Relaxed surfaces of MoV2C3 (C2/m)

Miller indices refer to the conventional cell with roughly a = 5.2 Å, b = 8.9 Å, c = 5.2 Å, beta = 109.5°. A slab's termination, or an adsorbate's site, needn't be the most stable one. Unless it was free, the lattice is the bulk crystal's, which may come from another functional.

A (10-1) slab (30 C, 10 Mo and 20 V atoms), relaxed in r2SCAN:
60
Lattice="5.9726 0 0 0 8.953 0 0 0 23.1015" pbc="T T F"
C 1.504 1.466 7.229
C 1.504 7.487 7.229
C 4.466 1.464 7.307
C 1.535 4.476 7.29
C 4.44 4.476 7.261
C 4.466 7.489 7.307
V 2.966 0 7.473
V 5.937 0 7.486
Mo 0.006 2.962 7.472
V 2.994 2.992 7.466
Mo 0.006 5.991 7.472
V 2.994 5.961 7.466
C 3.048 0 9.446
C 5.919 0 9.417
C 3.013 3.017 9.394
V 1.548 4.476 9.449
C 3.013 5.936 9.394
Mo 1.545 1.483 9.457
V 4.41 1.495 9.465
C 5.953 3.008 9.453
V 4.423 4.476 9.471
C 5.953 5.945 9.453
Mo 1.545 7.47 9.457
V 4.41 7.458 9.465
C 4.513 1.461 11.512
C 1.423 4.476 11.546
C 4.513 7.492 11.512
V 2.983 0 11.551
V 5.969 0 11.551
C 1.453 1.461 11.589
Mo 2.983 2.988 11.551
V 5.969 2.997 11.551
C 4.542 4.476 11.556
Mo 2.983 5.965 11.551
V 5.969 5.956 11.551
C 1.453 7.492 11.589
V 1.556 1.495 13.637
Mo 4.42 1.483 13.644
C 0.013 3.008 13.649
V 1.543 4.476 13.63
C 0.013 5.945 13.649
V 1.556 7.458 13.637
Mo 4.42 7.47 13.644
C 0.046 0 13.684
C 2.917 0 13.656
C 2.953 3.017 13.708
V 4.417 4.476 13.653
C 2.953 5.936 13.708
V 0.029 0 15.615
V 3 0 15.628
V 2.971 2.992 15.636
Mo 5.96 2.962 15.629
V 2.971 5.961 15.636
Mo 5.96 5.991 15.629
C 1.499 1.464 15.794
C 1.526 4.476 15.841
C 4.43 4.476 15.812
C 1.499 7.489 15.794
C 4.462 1.466 15.873
C 4.462 7.487 15.873

A (131) slab (30 C, 10 Mo and 20 V atoms), relaxed in r2SCAN:
60
Lattice="6.6765 0 0 2.674 8.0082 0 0 0 23.1039" pbc="T T F"
C 2.676 1.364 7.223
C 1.362 3.983 7.218
C 6.652 0.016 7.29
C 5.35 2.636 7.301
C 3.98 5.319 7.285
C 6.719 6.689 7.305
V 4.683 0.714 7.47
V 0.682 1.954 7.485
V 3.29 3.365 7.469
Mo 6.027 4.597 7.47
V 8.665 6.061 7.471
Mo 4.704 7.321 7.476
C 4.708 0.661 9.402
C 7.301 1.974 9.43
C 3.406 3.369 9.44
Mo 1.387 4 9.449
C 5.985 4.676 9.445
C 8.683 6.056 9.395
V 6.647 0 9.472
Mo 2.691 1.38 9.452
V 5.308 2.62 9.465
V 3.929 5.32 9.47
V 6.74 6.718 9.464
C 4.681 7.304 9.455
C 5.361 2.713 11.516
V 6.006 4.674 11.549
C 4.051 5.325 11.511
Mo 8.674 6.011 11.544
C 6.619 6.643 11.544
C 0.064 0.032 11.56
Mo 4.686 0.664 11.56
C 2.632 1.35 11.593
V 0.677 2.001 11.555
V 3.341 3.338 11.552
C 7.998 3.962 11.588
V 4.678 7.342 11.552
V 2.754 1.355 13.634
V 1.375 4.055 13.639
V 6.713 6.675 13.632
C 4.676 7.379 13.649
V 9.293 7.966 13.64
C 4.676 0.619 13.709
C 0.698 1.999 13.659
Mo 5.296 2.675 13.655
C 3.277 3.306 13.664
C 6.058 4.701 13.674
Mo 3.992 5.295 13.652
C 8.651 6.014 13.702
V 4.695 0.614 15.633
Mo 7.332 2.078 15.634
V 3.393 3.31 15.635
V 6.001 4.721 15.619
V 2 5.961 15.634
Mo 4.653 7.362 15.628
C 2.703 1.356 15.819
C 8.009 4.039 15.803
C 6.708 6.659 15.814
C 9.314 7.994 15.799
C 5.321 2.692 15.886
C 4.007 5.311 15.881
